Relaxed surfaces of RhZn2As6Cu3Ca6 (P-62m)

Miller indices refer to the conventional cell with roughly a = 7.3 Å, c = 8.0 Å. A slab's termination, or an adsorbate's site, needn't be the most stable one. Unless it was free, the lattice is the bulk crystal's, which may come from another functional.

A (30-34) slab (30 As, 30 Ca, 15 Cu, 5 Rh and 10 Zn atoms), relaxed in RPBE:
90
Lattice="7.4008 0 0 0 35.657 0 0 0 21.1339" pbc="T T F"
As 2.463 5.906 7.429
As 0.071 23.539 7.52
As 2.362 29.454 7.514
Zn 7.282 29.647 7.533
Ca 0.915 2.811 7.566
Zn 0.128 17.651 7.599
As 2.581 17.671 7.582
As 7.363 35.624 7.613
Rh 0.102 5.522 7.698
As 0.007 11.86 7.66
Ca 1.274 32.442 7.721
Ca 1.274 8.603 7.8
Ca 1.281 14.584 7.768
Ca 1.41 20.567 7.803
Ca 1.041 26.38 7.827
Cu 2.251 35.236 7.825
Cu 2.262 11.428 7.984
Cu 2.359 23.339 7.957
Zn 3.573 4.181 8.726
As 6.062 16.047 8.876
Zn 3.708 27.936 8.872
As 3.821 33.818 8.913
Cu 6.289 10.17 9.02
Cu 6.323 21.971 9.031
As 6.137 27.922 9.034
Ca 4.889 30.967 9.029
Cu 6.275 33.92 8.974
As 6.003 4.158 9.079
Ca 5.009 7.135 9.085
As 3.855 10.077 9.055
Ca 4.921 13.021 9.062
Rh 3.602 15.962 9.083
As 3.884 21.979 9.144
Ca 4.885 1.06 9.229
Ca 4.872 18.962 9.218
Ca 5.186 24.835 9.159
Ca 1.166 5.712 10.392
As 2.438 2.715 10.456
Ca 1.187 29.389 10.514
As 0.049 32.402 10.531
Cu 2.538 32.366 10.493
Zn 7.304 2.612 10.569
As 0.037 8.612 10.567
Cu 2.57 8.612 10.567
Zn 7.304 14.612 10.565
Ca 1.3 17.563 10.572
As 0.049 20.479 10.603
Cu 2.538 20.515 10.641
Ca 1.187 23.492 10.62
Rh 0.061 26.441 10.567
As 2.566 26.441 10.567
Ca 1.3 35.318 10.562
Ca 1.166 11.512 10.741
As 2.438 14.509 10.678
Ca 4.885 16.164 11.905
Ca 4.872 33.919 11.916
Ca 5.009 10.09 12.049
Ca 5.186 28.046 11.975
As 3.884 30.903 11.99
Rh 3.602 1.262 12.051
Ca 4.921 4.203 12.072
As 3.855 7.147 12.079
Cu 6.289 7.054 12.114
As 6.003 13.066 12.055
Ca 4.889 21.914 12.105
As 6.137 24.959 12.1
Cu 6.323 30.91 12.103
Cu 6.275 18.961 12.16
As 3.821 19.063 12.221
As 6.062 1.177 12.258
Zn 3.708 24.946 12.262
Zn 3.573 13.043 12.408
Cu 2.262 5.796 13.15
Cu 2.359 29.542 13.176
Ca 1.274 8.621 13.334
Cu 2.251 17.645 13.309
Ca 1.041 26.501 13.307
Ca 1.41 32.314 13.33
Ca 1.281 2.64 13.366
Rh 0.102 11.702 13.436
Ca 1.274 20.439 13.412
As 0.007 5.364 13.474
As 7.363 17.257 13.521
Zn 0.128 35.23 13.535
Ca 0.915 14.413 13.568
Zn 7.282 23.234 13.601
As 2.362 23.427 13.62
As 0.071 29.342 13.614
As 2.581 35.21 13.552
As 2.463 11.318 13.704

A (30-34) slab with C added as an adsorbate (30 As, 1 C, 30 Ca, 15 Cu, 5 Rh and 10 Zn atoms), relaxed in RPBE with the first 54 atoms held:
91
Lattice="7.4008 0 0 0 35.657 0 0 0 21.1339" pbc="T T F"
As 2.463 5.906 6.179
Ca 0.915 2.811 6.316
Zn 0.128 17.651 6.349
As 2.581 17.671 6.332
As 0.071 23.539 6.27
As 2.362 29.454 6.264
Zn 7.282 29.647 6.283
Rh 0.102 5.522 6.448
As 0.007 11.86 6.41
As 7.363 35.624 6.363
Ca 1.281 14.584 6.518
Ca 1.274 32.442 6.471
Ca 1.274 8.603 6.55
Ca 1.41 20.567 6.553
Ca 1.041 26.38 6.577
Cu 2.251 35.236 6.575
Cu 2.262 11.428 6.734
Cu 2.359 23.339 6.707
Zn 3.573 4.181 7.476
As 6.062 16.047 7.626
Zn 3.708 27.936 7.622
As 3.821 33.818 7.663
Cu 6.275 33.92 7.724
As 6.003 4.158 7.829
Ca 5.009 7.135 7.835
As 3.855 10.077 7.805
Cu 6.289 10.17 7.77
Ca 4.921 13.021 7.812
Rh 3.602 15.962 7.833
Cu 6.323 21.971 7.781
As 6.137 27.922 7.784
Ca 4.889 30.967 7.779
As 3.884 21.979 7.894
Ca 5.186 24.835 7.909
Ca 4.885 1.06 7.979
Ca 4.872 18.962 7.968
Ca 1.166 5.712 9.142
As 2.438 2.715 9.206
Cu 2.538 32.366 9.243
Zn 7.304 2.612 9.319
As 0.037 8.612 9.317
Cu 2.57 8.612 9.317
Zn 7.304 14.612 9.315
Ca 1.3 17.563 9.322
Rh 0.061 26.441 9.317
As 2.566 26.441 9.317
Ca 1.187 29.389 9.264
As 0.049 32.402 9.281
Ca 1.3 35.318 9.312
As 2.438 14.509 9.428
As 0.049 20.479 9.353
Cu 2.538 20.515 9.391
Ca 1.187 23.492 9.37
Ca 1.166 11.512 9.491
Ca 4.896 16.242 10.63
Ca 4.99 9.984 10.713
Ca 5.186 28.041 10.722
As 3.885 30.897 10.738
Ca 4.871 33.91 10.673
Rh 3.609 1.261 10.789
Ca 4.921 4.141 10.808
Cu 6.244 7.003 10.824
As 3.828 7.108 10.817
As 6.132 24.963 10.849
As 6.056 12.993 10.937
Cu 6.255 19.022 10.906
Ca 4.871 21.949 10.872
Cu 6.325 30.907 10.853
As 6.07 1.156 11.009
As 3.811 19.079 10.969
Zn 3.711 24.957 11.019
Zn 3.63 13.26 11.33
Cu 2.273 5.693 11.872
Cu 2.36 29.535 11.924
Ca 1.278 2.585 12.114
Ca 1.153 8.373 12.112
Cu 2.241 17.683 12.066
Ca 1.035 26.491 12.055
Ca 1.417 32.305 12.083
As 7.399 5.355 12.235
Rh 0.368 11.715 12.243
Ca 1.259 20.486 12.173
Ca 0.95 14.64 12.289
As 7.337 17.365 12.303
Zn 0.14 35.206 12.282
As 2.591 35.196 12.304
C 2.15 12.413 12.436
Zn 7.252 23.218 12.374
As 2.346 23.436 12.35
As 0.072 29.336 12.364
As 2.708 10.714 12.974

A (30-34) slab with C added as an adsorbate (30 As, 1 C, 30 Ca, 15 Cu, 5 Rh and 10 Zn atoms), relaxed in RPBE with the first 54 atoms held:
91
Lattice="7.4008 0 0 0 35.657 0 0 0 21.1339" pbc="T T F"
As 2.463 5.906 6.179
Ca 0.915 2.811 6.316
Zn 0.128 17.651 6.349
As 2.581 17.671 6.332
As 0.071 23.539 6.27
As 2.362 29.454 6.264
Zn 7.282 29.647 6.283
Rh 0.102 5.522 6.448
As 0.007 11.86 6.41
As 7.363 35.624 6.363
Ca 1.281 14.584 6.518
Ca 1.274 32.442 6.471
Ca 1.274 8.603 6.55
Ca 1.41 20.567 6.553
Ca 1.041 26.38 6.577
Cu 2.251 35.236 6.575
Cu 2.262 11.428 6.734
Cu 2.359 23.339 6.707
Zn 3.573 4.181 7.476
As 6.062 16.047 7.626
Zn 3.708 27.936 7.622
As 3.821 33.818 7.663
Cu 6.275 33.92 7.724
As 6.003 4.158 7.829
Ca 5.009 7.135 7.835
As 3.855 10.077 7.805
Cu 6.289 10.17 7.77
Ca 4.921 13.021 7.812
Rh 3.602 15.962 7.833
Cu 6.323 21.971 7.781
As 6.137 27.922 7.784
Ca 4.889 30.967 7.779
As 3.884 21.979 7.894
Ca 5.186 24.835 7.909
Ca 4.885 1.06 7.979
Ca 4.872 18.962 7.968
Ca 1.166 5.712 9.142
As 2.438 2.715 9.206
Cu 2.538 32.366 9.243
Zn 7.304 2.612 9.319
As 0.037 8.612 9.317
Cu 2.57 8.612 9.317
Zn 7.304 14.612 9.315
Ca 1.3 17.563 9.322
Rh 0.061 26.441 9.317
As 2.566 26.441 9.317
Ca 1.187 29.389 9.264
As 0.049 32.402 9.281
Ca 1.3 35.318 9.312
As 2.438 14.509 9.428
As 0.049 20.479 9.353
Cu 2.538 20.515 9.391
Ca 1.187 23.492 9.37
Ca 1.166 11.512 9.491
Ca 4.882 16.204 10.644
Ca 5.186 28.043 10.723
As 3.884 30.899 10.739
Ca 4.87 33.913 10.67
Rh 3.603 1.26 10.796
Ca 4.916 4.174 10.816
Cu 6.262 7.024 10.845
As 3.82 7.121 10.825
Ca 4.92 9.969 10.819
As 6.133 24.962 10.849
Cu 6.271 18.997 10.912
Ca 4.879 21.942 10.87
Cu 6.323 30.907 10.852
As 6.063 1.16 11.003
As 6.03 13.138 10.954
As 3.823 19.074 10.975
Zn 3.712 24.955 11.016
Zn 3.543 13.019 11.097
Cu 2.252 5.734 11.887
Cu 2.36 29.537 11.924
Ca 1.274 2.604 12.121
Cu 2.259 17.671 12.066
Ca 1.035 26.493 12.056
Ca 1.413 32.307 12.082
As 7.393 5.336 12.22
Ca 1.197 8.495 12.169
Ca 1.27 20.485 12.171
Ca 1 14.616 12.329
As 7.361 17.316 12.29
Zn 0.127 35.211 12.281
As 2.582 35.201 12.301
Rh 7.325 11.508 12.352
Zn 7.256 23.216 12.372
As 2.35 23.435 12.352
As 0.071 29.337 12.362
As 2.35 11.554 12.629
C 6.606 10.009 12.743

A (11-22) slab (24 As, 24 Ca, 12 Cu, 4 Rh and 8 Zn atoms), relaxed in r2SCAN with the first 36 atoms held:
72
Lattice="10.8553 0 0 0 12.567 0 0 0 24.0274" pbc="T T F"
As 4.366 0 10.247
Cu 9.826 2.118 10.211
As 4.401 4.159 10.208
Cu 9.799 6.284 10.241
As 4.401 8.408 10.208
Cu 9.826 10.449 10.211
Ca 6.753 2.002 10.648
Ca 1.289 4.281 10.615
Ca 1.289 8.286 10.615
Ca 6.753 10.565 10.648
Ca 1.182 0 10.734
Ca 6.646 6.284 10.766
As 9.009 0 11.121
Zn 3.581 2.095 11.121
As 9.009 4.189 11.121
Rh 3.581 6.284 11.121
As 9.009 8.378 11.121
Zn 3.581 10.473 11.121
Cu 7.374 0 12.94
As 1.976 2.124 12.907
Cu 7.401 4.166 12.91
As 1.942 6.284 12.945
Cu 7.401 8.401 12.91
As 1.976 10.443 12.907
Ca 9.719 2.002 13.313
Ca 4.328 4.281 13.346
Ca 4.328 8.286 13.346
Ca 9.719 10.565 13.313
Ca 9.612 6.284 13.432
Ca 4.221 0 13.465
Rh 1.156 0 13.819
As 6.584 2.095 13.819
Zn 1.156 4.189 13.819
As 6.584 6.284 13.819
Zn 1.156 8.378 13.819
As 6.584 10.473 13.819
As 6.845 2.116 7.546
As 6.845 10.451 7.546
As 6.779 6.284 7.598
Cu 1.083 0 7.731
Cu 1.129 4.188 7.667
Cu 1.129 8.379 7.667
Ca 8.863 0 8.011
Ca 3.787 1.969 8.018
Ca 8.967 4.181 8.001
Ca 8.967 8.386 8.001
Ca 3.787 10.598 8.018
As 0.467 6.284 8.239
Zn 5.97 4.165 8.314
Ca 3.582 6.284 8.271
Zn 5.97 8.402 8.314
Rh 5.873 0 8.374
As 0.587 2.105 8.353
As 0.587 10.462 8.353
Cu 4.969 2.11 15.622
Cu 4.932 6.284 15.624
Cu 4.969 10.457 15.622
As 10.472 0 15.72
As 10.393 4.05 15.659
As 10.393 8.517 15.659
Ca 7.099 0 16.025
Ca 7.231 4.247 15.957
Ca 7.231 8.32 15.957
Ca 2.035 2.015 16.112
Ca 2.035 10.552 16.112
Ca 1.951 6.284 16.241
Rh 9.854 6.284 16.236
As 4.07 4.19 16.329
As 4.07 8.377 16.329
As 4.172 0 16.45
Zn 9.401 2.022 16.542
Zn 9.401 10.545 16.542

A (0001) slab (24 As, 24 Ca, 12 Cu, 4 Rh and 8 Zn atoms), relaxed in r2SCAN with the first 30 atoms held:
72
Lattice="7.2556 0 0 0 12.567 0 0 0 31.1686" pbc="T T F"
Rh 0 0 13.541
As 2.453 0 13.541
Zn 3.628 2.095 13.541
As 6.029 2.124 13.541
Zn 0 4.189 13.541
As 2.401 4.159 13.541
Rh 3.628 6.284 13.541
As 6.081 6.284 13.541
Zn 0 8.378 13.541
As 2.401 8.408 13.541
As 6.029 10.443 13.541
Zn 3.628 10.473 13.541
Ca 4.943 0 15.584
Ca 1.156 2.002 15.584
Ca 4.784 4.281 15.584
Ca 1.316 6.284 15.584
Ca 4.784 8.286 15.584
Ca 1.156 10.565 15.584
As 0 0 17.578
Cu 2.446 0 17.578
As 3.628 2.095 17.578
Cu 6.033 2.118 17.578
As 0 4.189 17.578
Cu 2.405 4.166 17.578
As 3.628 6.284 17.578
Cu 6.073 6.284 17.578
As 0 8.378 17.578
Cu 2.405 8.401 17.578
Cu 6.033 10.449 17.578
As 3.628 10.473 17.578
Ca 4.916 4.261 7.935
Ca 1.174 10.316 7.914
Ca 4.827 12.537 7.862
Cu 2.405 0.006 9.447
As 3.621 2.093 9.427
Cu 2.379 4.192 9.438
As 3.638 6.278 9.412
As 0.003 12.555 9.355
Cu 6.074 2.103 9.491
Cu 6.088 6.313 9.538
Cu 2.428 8.311 9.492
Cu 6.016 10.408 9.532
As 3.613 10.454 9.478
As -0.001 4.18 9.649
As 0.012 8.375 9.685
Ca 1.167 2.027 11.432
Ca 1.329 6.259 11.425
Ca 4.774 8.244 11.44
Ca 4.964 0.002 11.512
Ca 4.766 4.311 11.501
Ca 1.152 10.559 11.525
Ca 1.188 2.029 19.523
Ca 4.778 4.244 19.609
Ca 1.291 6.275 19.567
Ca 4.794 8.327 19.564
Ca 1.153 10.568 19.579
Ca 4.918 12.548 19.578
As 2.461 0.015 21.43
As 6.038 2.084 21.416
As 2.399 8.443 21.524
Rh 0.021 12.55 21.53
Rh 3.594 6.304 21.649
Zn 7.208 4.127 21.707
As 6.102 6.265 21.663
Zn 0.004 8.471 21.686
Zn 3.706 2.032 21.809
As 2.409 4.077 21.759
As 6.008 10.49 21.806
Zn 3.598 10.551 21.774
Ca 0.98 1.667 23.287
Ca 1.397 6.295 23.326
Ca 4.736 8.213 23.337

A (30-34) slab (48 As, 48 Ca, 24 Cu, 8 Rh and 16 Zn atoms), relaxed in r2SCAN:
144
Lattice="7.2556 0 0 0 34.9067 0 0 0 25.3575" pbc="T T F"
Ca 0.923 2.776 7.53
As 2.501 5.778 7.526
As 0.071 22.989 7.506
Zn 7.122 29.051 7.55
As 2.528 17.298 7.572
As 2.305 28.818 7.577
As 7.191 34.851 7.625
As 7.244 11.561 7.672
Ca 1.298 14.245 7.702
Zn 0.181 17.205 7.699
Ca 1.38 20.099 7.742
Ca 1.193 31.733 7.66
Rh 0.16 5.4 7.779
Ca 1.22 8.368 7.76
Ca 1.013 25.84 7.771
Cu 2.17 34.453 7.821
Cu 2.319 22.8 7.904
Cu 2.198 11.147 7.964
Zn 3.516 4.061 8.797
Zn 3.664 27.306 8.815
Ca 4.83 12.764 8.917
As 5.979 15.718 8.931
Ca 4.74 30.279 8.931
As 3.685 33.078 8.907
Cu 6.101 33.156 8.942
Ca 4.904 6.956 9.01
Cu 6.121 9.896 8.991
Rh 3.56 15.572 9.011
Cu 6.19 21.444 8.987
Ca 5.109 24.309 9.029
As 6.029 27.334 9.004
Ca 4.777 1.013 9.095
As 5.903 4.071 9.096
As 3.736 9.898 9.104
Ca 4.79 18.534 9.118
As 3.802 21.515 9.122
As 2.386 2.608 10.419
Zn 7.217 2.559 10.45
Ca 1.197 5.557 10.444
As 2.507 25.836 10.418
As 0.008 8.367 10.496
Cu 2.463 8.399 10.515
Zn 7.178 14.202 10.46
As 0.064 20.001 10.546
Ca 1.15 22.955 10.474
Rh 0.054 25.835 10.507
Ca 1.197 28.724 10.501
As 0 31.661 10.467
Cu 2.413 31.654 10.453
Ca 1.241 34.544 10.495
Ca 1.088 11.2 10.639
As 2.349 14.21 10.592
Ca 1.342 17.144 10.583
Cu 2.482 20.054 10.553
Ca 4.783 33.106 11.796
Rh 3.573 1.068 11.894
As 6.026 1.091 11.945
Cu 6.04 6.854 11.95
Zn 3.594 12.654 11.927
Ca 4.774 15.685 11.925
Zn 3.657 24.313 11.886
Ca 4.955 27.303 11.901
As 3.649 30.179 11.909
Cu 6.054 30.175 11.887
Ca 4.744 3.97 11.991
As 3.645 6.925 11.985
Ca 4.946 9.758 11.951
As 5.992 12.773 11.996
As 3.682 18.524 12.001
Cu 6.112 18.5 11.981
Ca 4.874 21.329 12.004
As 6.062 24.351 11.991
Ca 1.318 2.526 13.407
As 0.017 5.36 13.372
Cu 2.412 5.431 13.408
Ca 1.117 8.314 13.367
As 2.398 11.194 13.413
As 0.021 17.012 13.448
As 2.434 22.841 13.367
Ca 1.246 25.862 13.354
As 0.054 28.667 13.356
Cu 2.484 28.692 13.376
Ca 1.147 31.507 13.432
As 2.364 34.419 13.361
Zn 7.222 34.537 13.43
Rh 7.2 11.216 13.464
Cu 2.426 17.017 13.47
Ca 1.328 19.889 13.457
Zn 0.029 22.879 13.471
Ca 1.155 14.085 13.561
Ca 4.716 1.085 14.719
Cu 6.091 3.886 14.842
Cu 6.11 27.137 14.805
As 3.691 27.19 14.811
Ca 4.97 30.048 14.774
As 5.977 32.981 14.766
As 3.635 3.917 14.862
Ca 4.824 6.728 14.914
Zn 3.589 9.725 14.908
As 6.014 9.677 14.938
Ca 4.869 12.647 14.862
As 3.628 15.531 14.891
Cu 6.041 15.537 14.904
Ca 4.825 18.468 14.856
Rh 3.681 21.357 14.851
As 6.134 21.356 14.94
Ca 4.778 24.237 14.884
Zn 3.55 32.99 14.897
As 0.174 25.677 16.235
Ca 1.163 28.657 16.239
As 0.108 2.387 16.254
Ca 1.276 5.329 16.347
As 2.275 8.213 16.262
Ca 1.149 11.272 16.262
Ca 1.481 22.882 16.329
Rh 7.188 31.62 16.346
Cu 2.493 2.388 16.366
Cu 2.473 14.036 16.415
Ca 1.112 16.913 16.427
As 2.401 19.857 16.353
Cu 2.562 25.748 16.371
As 2.352 31.473 16.426
Ca 1.202 34.428 16.441
As 0.058 14.113 16.451
Zn 0.037 19.885 16.542
Zn 7.143 8.223 16.561
Cu 5.826 1.138 17.393
Cu 5.798 12.739 17.537
Cu 5.947 24.391 17.454
Ca 4.848 3.916 17.597
Rh 3.788 6.885 17.579
Ca 4.64 21.352 17.587
Ca 5.008 27.092 17.616
As 3.616 0.724 17.685
As 3.563 12.34 17.732
Ca 4.821 15.458 17.698
Zn 3.809 29.986 17.658
Ca 4.926 32.946 17.656
As 6.129 6.507 17.832
Ca 4.551 9.509 17.828
Zn 3.494 18.14 17.808
As 5.933 18.374 17.78
As 6.156 29.893 17.785
As 3.698 24.202 17.852

A (10-11) slab (18 As, 18 Ca, 9 Cu, 3 Rh and 6 Zn atoms), relaxed in r2SCAN with the first 21 atoms held:
54
Lattice="7.2556 0 0 3.6278 10.2312 0 0 0 29.4985" pbc="T T F"
Ca 4.943 7.985 12.071
Zn 3.628 5.086 12.469
As 6.029 5.068 12.492
Ca 4.784 2.13 12.94
As 7.256 9.558 13.295
Cu 9.701 9.558 13.295
Ca 8.412 6.755 13.651
As 2.401 3.818 14.098
Zn 7.256 3.799 14.122
Ca 1.316 0.901 14.52
As 3.628 8.272 14.948
Cu 6.033 8.258 14.967
Ca 4.784 5.355 15.449
Rh 3.628 2.513 15.775
As 6.081 2.513 15.775
Ca 8.412 9.902 16.1
As 7.256 6.986 16.601
Cu 9.661 7 16.583
Ca 8.571 4.126 17.03
Zn 7.256 1.227 17.428
As 2.401 1.208 17.451
As 9.671 8.732 7.297
Zn 7.402 8.876 7.705
Ca 8.241 5.878 8.152
As 7.21 3.149 8.26
Cu 2.202 2.91 8.64
Ca 0.93 0.267 8.669
Zn 3.556 7.521 8.959
As 5.941 7.702 9.174
Ca 5.021 4.648 9.601
As 3.702 1.887 10.035
Cu 6.078 1.86 9.978
Ca 8.467 9.23 10.515
As 2.468 6.345 10.789
Rh 7.247 6.4 10.813
Ca 8.386 3.504 11.181
Cu 2.409 0.625 11.612
As 7.269 0.586 11.646
Ca 4.787 8.524 17.874
Cu 6.099 5.699 18.258
As 3.653 5.763 18.286
Ca 4.739 2.895 18.55
As 9.568 10.125 18.983
Zn 7.122 10.122 19.126
Ca 8.552 7.305 19.526
As 7.396 4.446 19.87
Cu 2.534 4.454 19.998
Ca 1.284 1.609 20.466
Rh 3.842 9.206 20.567
Ca 4.894 6.19 20.978
As 6.243 8.836 20.987
Cu 5.859 3.387 21.181
As 3.659 3.03 21.57
Ca 4.952 0.331 21.744

A (10-12) slab (24 As, 24 Ca, 12 Cu, 4 Rh and 8 Zn atoms), relaxed in r2SCAN with the first 26 atoms held:
72
Lattice="7.2556 0 0 0 14.9374 0 0 0 28.6475" pbc="T T F"
Ca 1.156 3.784 12.03
Ca 4.784 11.226 11.989
As 0 6.547 12.625
Cu 2.446 6.547 12.625
Rh 3.628 14.015 12.625
As 6.081 14.015 12.625
Ca 1.156 9.309 13.221
Ca 4.784 1.867 13.262
As 3.628 4.785 13.758
Cu 6.033 4.765 13.77
As 2.401 12.228 13.774
Zn 0 12.253 13.758
Ca 1.316 0.183 14.344
Ca 4.943 7.625 14.303
As 0 3.023 14.89
Cu 2.405 3.042 14.877
Zn 3.628 10.491 14.89
As 6.029 10.516 14.874
Ca 1.156 5.94 15.385
Ca 4.784 13.435 15.427
As 3.628 1.26 16.022
Cu 6.073 1.26 16.022
Rh 0 8.729 16.022
As 2.453 8.729 16.022
Ca 4.784 4.023 16.617
Ca 1.156 11.518 16.659
Ca 5.121 3.645 7.731
As 6.158 6.321 8.133
Zn 3.769 6.359 8.208
Cu 2.046 13.088 8.325
As 7.203 14.024 8.603
Ca 1.14 1.669 8.654
Ca 5.042 9.073 8.793
As 2.45 4.429 8.975
As 3.733 11.692 9.094
Rh 0.033 4.287 9.246
Cu 6.176 11.916 9.25
Ca 1.151 7.214 9.82
Ca 4.592 14.427 9.858
Zn 3.593 2.573 10.218
Cu 2.453 10.015 10.254
As 5.989 2.593 10.423
As 0.042 10.096 10.435
Zn 7.241 0.477 11.007
Ca 4.933 5.5 10.989
Ca 1.374 12.747 10.998
As 2.383 0.925 11.517
As 3.63 8.297 11.491
Cu 6.052 8.345 11.518
As 6.011 6.882 17.131
Cu 2.424 14.4 17.129
As 0.002 14.447 17.157
Zn 3.614 7.331 17.64
Ca 5.002 9.997 17.649
Ca 1.305 2.307 17.659
As 2.361 5.214 18.225
As 3.67 12.648 18.212
Zn 7.22 5.235 18.43
Cu 6.081 12.73 18.394
Ca 4.779 0.593 18.827
Ca 0.964 8.318 18.79
Rh 3.661 3.52 19.402
Cu 2.548 10.829 19.398
As 0.105 11.052 19.554
As 6.077 3.378 19.672
Ca 1.414 13.671 19.854
Ca 4.768 6.138 19.993
As 3.575 8.72 20.044
Cu 5.674 9.657 20.323
Zn 0.142 1.448 20.439
As 2.53 1.486 20.514
Ca 1.493 4.162 20.917

A (11-23) slab (30 As, 30 Ca, 15 Cu, 5 Rh and 10 Zn atoms), relaxed in r2SCAN with the first 32 atoms held:
90
Lattice="12.567 0 0 6.2835 13.5515 0 0 0 25.7387" pbc="T T F"
Zn 2.095 1.897 11.481
Rh 6.284 1.897 11.481
Zn 10.473 1.897 11.481
Ca 10.565 5.1 11.649
Ca 14.569 5.1 11.649
Ca 6.284 4.972 11.744
Cu 10.449 8.198 11.833
Cu 14.685 8.198 11.833
Cu 6.284 8.166 11.857
As 4.189 7.216 12.562
As 8.378 7.216 12.562
As 12.567 7.216 12.562
Ca 8.286 10.389 12.69
Ca 16.848 10.389 12.69
Ca 12.567 10.261 12.785
As 8.408 13.52 12.912
As 12.567 13.479 12.942
As 16.726 13.52 12.912
Rh 6.284 12.535 13.642
Zn 10.473 12.535 13.642
Zn 14.662 12.535 13.642
Ca 4.281 2.186 13.811
Ca 8.286 2.186 13.811
Ca 12.567 2.058 13.906
Cu 4.166 5.285 13.995
Cu 8.401 5.285 13.995
Cu 12.567 5.252 14.019
As 2.095 4.303 14.723
As 6.284 4.303 14.723
As 10.473 4.303 14.723
Ca 10.565 7.476 14.852
Ca 14.569 7.476 14.852
Cu 10.448 13.45 7.63
Cu 14.686 13.45 7.63
Cu 6.284 13.53 7.747
As 12.567 12.954 8.193
Ca 1.977 2.663 8.498
Ca 10.59 2.663 8.498
As 8.381 13.272 8.51
As 16.753 13.272 8.51
Ca 6.284 2.319 8.682
As 6.284 5.823 8.691
As 10.454 5.758 8.655
As 14.68 5.758 8.655
Zn 4.209 4.821 9.214
Zn 8.358 4.821 9.214
Rh 12.567 4.748 9.254
Ca 4.197 7.938 9.529
Ca 8.37 7.938 9.529
Ca 12.567 7.858 9.54
Cu 12.567 10.99 9.574
Cu 8.389 11.095 9.594
Cu 16.745 11.095 9.594
As 6.284 10.037 10.3
As 10.468 10.1 10.4
As 14.666 10.1 10.4
Ca 10.589 13.223 10.527
Ca 14.545 13.223 10.527
Ca 6.284 13.097 10.663
As 4.165 2.927 10.783
As 8.402 2.927 10.783
As 12.567 2.941 10.876
Ca 6.284 7.348 14.869
As 6.284 10.641 15.191
As 10.418 10.633 15.15
As 14.716 10.633 15.15
Zn 8.346 9.609 15.902
Zn 16.788 9.609 15.902
Rh 12.567 9.683 15.928
Ca 8.274 12.986 15.945
Ca 16.86 12.986 15.945
Ca 12.567 12.884 16.062
Cu 2.11 2.344 16.171
Cu 6.284 2.327 16.171
Cu 10.457 2.344 16.171
As 4.195 1.312 16.706
As 8.372 1.312 16.706
As 12.567 1.382 16.838
Ca 12.567 4.295 17.017
Ca 4.207 4.408 16.97
Ca 8.36 4.408 16.97
As 12.567 7.539 17.347
As 3.992 7.613 17.393
As 8.575 7.613 17.393
Rh 6.284 6.893 17.589
Ca 10.615 9.557 17.924
Ca 14.519 9.557 17.924
Zn 10.545 6.181 18.108
Zn 14.589 6.181 18.108
Ca 6.284 9.358 18.142

A (11-21) slab (24 As, 24 Ca, 12 Cu, 4 Rh and 8 Zn atoms), relaxed in r2SCAN with the first 27 atoms held:
72
Lattice="10.8553 0 0 3.581 10.2477 0 0 0 28.111" pbc="T T F"
As 9.009 1.258 12.111
As 6.584 4.674 12.111
As 4.159 8.089 12.111
Ca 5.873 1.714 12.348
Ca 3.555 4.979 12.348
Ca 11.879 8.433 12.494
As 11.226 5.364 12.647
As 8.767 8.828 12.647
As 2.761 1.96 12.694
Zn 12.012 3.389 13.766
Rh 9.587 6.805 13.766
Zn 7.162 10.221 13.766
Ca 8.84 3.819 13.983
Ca 6.522 7.085 13.983
Ca 0.409 0.29 14.128
Cu 8.191 0.706 14.305
Cu 5.767 4.093 14.342
Cu 3.369 7.5 14.305
As 6.584 2.105 15.42
As 4.159 5.521 15.42
As 12.59 8.937 15.42
Ca 11.879 5.977 15.657
Ca 9.561 9.243 15.657
Ca 3.449 2.448 15.803
As 11.192 2.844 15.956
As 8.767 6.223 16.003
As 6.377 9.627 15.956
Ca 2.811 1.995 7.983
Cu 10.445 2.315 8.01
Cu 5.631 9.096 8.01
Cu 8.063 5.724 8.086
As 0.453 0.321 8.675
As 9.016 3.832 8.866
As 6.591 7.247 8.866
Ca 8.233 0.748 9.133
Ca 3.422 7.525 9.133
Ca 5.845 4.149 9.226
As 5.308 1.192 9.295
As 2.876 4.618 9.295
As 11.323 8.038 9.476
Zn 11.947 5.875 10.281
Zn 9.487 9.34 10.281
Rh 3.595 2.552 10.525
Ca 11.389 2.853 10.72
Ca 6.45 9.81 10.72
Ca 8.88 6.303 10.838
Cu 8.199 3.232 11.02
Cu 5.755 6.674 11.02
Cu 14.151 10.045 10.986
Rh 1.133 0.804 17.036
Ca 8.953 1.153 17.12
Ca 4.042 8.071 17.12
Zn 9.551 4.244 17.178
Zn 7.157 7.616 17.178
Ca 6.417 4.555 17.333
Cu 5.795 1.469 17.596
Cu 3.298 4.986 17.596
Cu 11.889 8.44 17.78
As 4.095 2.907 18.734
Ca 11.938 3.139 18.927
As 12.774 6.467 18.945
As 10.319 9.925 18.945
Ca 6.901 10.234 18.927
Ca 9.592 6.809 19.154
As 0.326 0.232 19.336
As 8.992 3.497 19.456
As 6.268 7.335 19.456
Rh 7.283 5.17 19.899
Zn 8.954 0.792 19.975
Zn 3.702 8.192 19.975
Ca 6.484 2.387 20.305
Ca 4.393 5.333 20.305
